Relaxed structures: P-3m1 ZrS2(0001) on P63mc ZnO(0001)B

3 cells of ZrS2(0001) on 4 of ZnO(0001)B, with [01-10] along [11-20]; the film is strained by +1.5% and +1.5% in the plane and −0.7% along its normal. The learned potential PET-MAD placed the film on the substrate, for up to three pairs of terminations. DFT then relaxed up to 6 Å on each side of the interface, with the rest of the substrate held and the rest of the film rigid, and the same atoms of each slab alone.

The interface (36 O, 24 S, 36 Zn and 12 Zr atoms), relaxed in r2SCAN+rVV10:
108
Lattice="6.4641 0 0 3.232 5.5981 0 0 0 57.6" pbc="T T F"
Zn 3.262 1.895 6.561
Zn 6.437 1.898 6.566
Zn 4.85 4.635 6.565
O 1.617 0.942 6.82
O 4.85 0.963 6.833
O 3.241 3.739 6.833
O 6.46 3.741 6.837
Zn 4.848 0.887 8.768
Zn 3.189 3.76 8.771
Zn 6.507 3.761 8.774
Zn 1.617 0.937 8.905
O 3.239 1.874 9.447
O 6.459 1.873 9.447
O 4.848 4.663 9.448
O 8.081 4.67 9.486
Zn 3.232 1.866 11.422
Zn 6.464 1.866 11.422
Zn 4.848 4.665 11.422
Zn 8.08 4.665 11.422
O 1.616 0.933 12.048
O 4.848 0.933 12.048
O 3.232 3.732 12.048
O 6.464 3.732 12.048
Zn 1.616 0.933 14.023
Zn 4.848 0.933 14.023
Zn 3.232 3.732 14.023
Zn 6.464 3.732 14.023
O 3.232 1.866 14.649
O 6.464 1.866 14.649
O 4.848 4.665 14.649
O 8.08 4.665 14.649
Zn 3.232 1.866 16.624
Zn 6.464 1.866 16.624
Zn 4.848 4.665 16.624
Zn 8.08 4.665 16.624
O 1.616 0.933 17.249
O 4.848 0.933 17.249
O 3.232 3.732 17.249
O 6.464 3.732 17.249
Zn 1.616 0.933 19.225
Zn 4.848 0.933 19.225
Zn 3.232 3.732 19.225
Zn 6.464 3.732 19.225
O 3.232 1.866 19.85
O 6.464 1.866 19.85
O 4.848 4.665 19.85
O 8.08 4.665 19.85
Zn 3.232 1.866 21.826
Zn 6.464 1.866 21.826
Zn 4.848 4.665 21.826
Zn 8.08 4.665 21.826
O 1.616 0.933 22.451
O 4.848 0.933 22.451
O 3.232 3.732 22.451
O 6.464 3.732 22.451
Zn 1.615 0.931 24.393
Zn 4.848 0.887 24.441
Zn 3.193 3.752 24.441
Zn 6.501 3.753 24.441
O 3.234 1.865 24.975
O 6.461 1.866 24.975
O 4.847 4.66 24.975
O 8.079 4.663 25.218
Zn 3.139 1.808 26.926
Zn 6.557 1.811 26.925
Zn 4.846 4.769 26.925
Zn 8.08 4.662 27.314
O 1.614 0.93 27.596
O 4.848 1.047 27.671
O 3.333 3.67 27.671
O 6.362 3.671 27.67
Zn 4.848 2.796 28.645
S 1.631 0.93 30.838
S 8.094 4.662 30.843
S 4.862 2.796 30.906
Zr 5.981 0.871 32.29
Zr 2.637 2.789 32.293
Zr 5.971 4.727 32.292
S 3.804 0.952 33.698
S 6.989 2.799 33.698
S 3.797 4.635 33.697
S 1.632 0.93 36.68
S 4.864 2.796 36.68
S 8.096 4.662 36.68
Zr 5.944 0.931 38.098
Zr 2.712 2.797 38.098
Zr 5.944 4.663 38.098
S 3.786 0.932 39.515
S 7.018 2.798 39.515
S 3.787 4.664 39.515
S 1.632 0.93 42.494
S 4.864 2.796 42.494
S 8.096 4.662 42.494
Zr 5.944 0.931 43.912
Zr 2.712 2.797 43.912
Zr 5.944 4.663 43.912
S 3.786 0.932 45.329
S 7.018 2.798 45.329
S 3.787 4.664 45.329
S 1.633 0.934 48.254
S 4.865 2.8 48.254
S 8.097 4.666 48.254
Zr 5.942 0.926 49.665
Zr 2.71 2.792 49.665
Zr 5.942 4.659 49.665
S 3.786 0.933 51.079
S 7.018 2.799 51.079
S 3.786 4.665 51.079

The strained slab of P-3m1 ZrS2(0001) alone (24 S and 12 Zr atoms), relaxed in r2SCAN+rVV10:
36
Lattice="6.4641 0 0 3.232 5.5981 0 0 0 33.6" pbc="T T F"
S 1.632 0.941 6.724
S 4.864 2.807 6.724
S 8.096 4.673 6.724
Zr 5.944 0.939 8.138
Zr 2.711 2.805 8.138
Zr 5.944 4.671 8.138
S 3.789 0.943 9.55
S 7.021 2.809 9.55
S 3.789 4.675 9.55
S 1.635 0.933 12.477
S 4.867 2.799 12.477
S 8.099 4.665 12.477
Zr 5.946 0.934 13.895
Zr 2.714 2.8 13.895
Zr 5.946 4.666 13.895
S 3.789 0.935 15.312
S 7.021 2.801 15.312
S 3.789 4.667 15.312
S 1.635 0.933 18.291
S 4.867 2.799 18.291
S 8.099 4.665 18.291
Zr 5.946 0.934 19.709
Zr 2.714 2.8 19.709
Zr 5.946 4.666 19.709
S 3.789 0.935 21.127
S 7.021 2.801 21.127
S 3.789 4.667 21.127
S 1.635 0.937 24.052
S 4.867 2.803 24.052
S 8.099 4.669 24.052
Zr 5.945 0.929 25.462
Zr 2.713 2.796 25.462
Zr 5.945 4.662 25.462
S 3.788 0.936 26.876
S 7.02 2.802 26.876
S 3.788 4.668 26.876

The interface (36 O, 24 S, 36 Zn and 12 Zr atoms), relaxed in r2SCAN+rVV10:
108
Lattice="6.4641 0 0 3.232 5.5981 0 0 0 60.48" pbc="T T F"
O 6.467 0.006 7.644
Zn 1.461 0.849 8.671
Zn 5.008 0.848 8.669
Zn 3.236 3.92 8.667
O 3.234 1.876 9.102
Zn 6.466 3.741 9.306
O 6.464 1.903 9.563
O 4.874 4.66 9.567
O 8.056 4.659 9.565
Zn 3.234 1.869 11.182
Zn 6.466 1.839 11.512
Zn 4.822 4.685 11.517
Zn 8.108 4.684 11.514
O 1.668 0.968 12.048
O 4.8 0.967 12.047
O 3.234 3.676 12.047
O 6.465 3.735 12.084
Zn 1.616 0.933 14.027
Zn 4.848 0.933 14.027
Zn 3.232 3.732 14.027
Zn 6.464 3.732 14.027
O 3.232 1.866 14.652
O 6.464 1.866 14.652
O 4.848 4.665 14.652
O 8.08 4.665 14.652
Zn 3.232 1.866 16.628
Zn 6.464 1.866 16.628
Zn 4.848 4.665 16.628
Zn 8.08 4.665 16.628
O 1.616 0.933 17.253
O 4.848 0.933 17.253
O 3.232 3.732 17.253
O 6.464 3.732 17.253
Zn 1.616 0.933 19.229
Zn 4.848 0.933 19.229
Zn 3.232 3.732 19.229
Zn 6.464 3.732 19.229
O 3.232 1.866 19.854
O 6.464 1.866 19.854
O 4.848 4.665 19.854
O 8.08 4.665 19.854
Zn 3.232 1.866 21.83
Zn 6.464 1.866 21.83
Zn 4.848 4.665 21.83
Zn 8.08 4.665 21.83
O 1.616 0.933 22.455
O 4.848 0.933 22.455
O 3.232 3.732 22.455
O 6.464 3.732 22.455
Zn 1.616 0.933 24.431
Zn 4.848 0.933 24.431
Zn 3.232 3.732 24.431
Zn 6.464 3.732 24.431
O 3.232 1.866 25.056
O 6.464 1.866 25.056
O 4.848 4.665 25.056
O 8.08 4.665 25.056
Zn 3.223 1.859 27.025
Zn 6.474 1.856 27.025
Zn 4.85 4.674 27.025
Zn 8.081 4.662 27.016
O 1.617 0.93 27.594
O 4.848 0.913 27.671
O 3.218 3.739 27.671
O 6.481 3.737 27.67
Zn 1.619 0.93 29.617
Zn 4.846 1.174 29.617
Zn 3.448 3.611 29.617
Zn 6.256 3.602 29.616
O 3.198 1.848 30.142
O 6.498 1.838 30.142
O 4.856 4.701 30.142
S 8.094 4.669 32.588
S 1.63 0.935 32.711
S 4.862 2.803 32.702
Zr 5.948 0.947 34.085
Zr 2.713 2.789 34.084
Zr 5.926 4.67 34.087
S 3.794 0.924 35.497
S 7.024 2.817 35.497
S 3.769 4.667 35.497
S 1.635 0.934 38.468
S 4.867 2.8 38.468
S 8.1 4.666 38.468
Zr 5.947 0.935 39.886
Zr 2.715 2.801 39.886
Zr 5.947 4.668 39.886
S 3.79 0.936 41.303
S 7.022 2.802 41.303
S 3.79 4.668 41.303
S 1.635 0.934 44.282
S 4.867 2.8 44.282
S 8.1 4.666 44.282
Zr 5.947 0.935 45.7
Zr 2.715 2.801 45.7
Zr 5.947 4.668 45.7
S 3.79 0.936 47.117
S 7.022 2.802 47.117
S 3.79 4.668 47.117
S 1.636 0.938 50.042
S 4.868 2.804 50.042
S 8.1 4.67 50.042
Zr 5.946 0.931 51.453
Zr 2.714 2.797 51.453
Zr 5.946 4.663 51.453
S 3.789 0.937 52.867
S 7.021 2.803 52.867
S 3.789 4.669 52.867
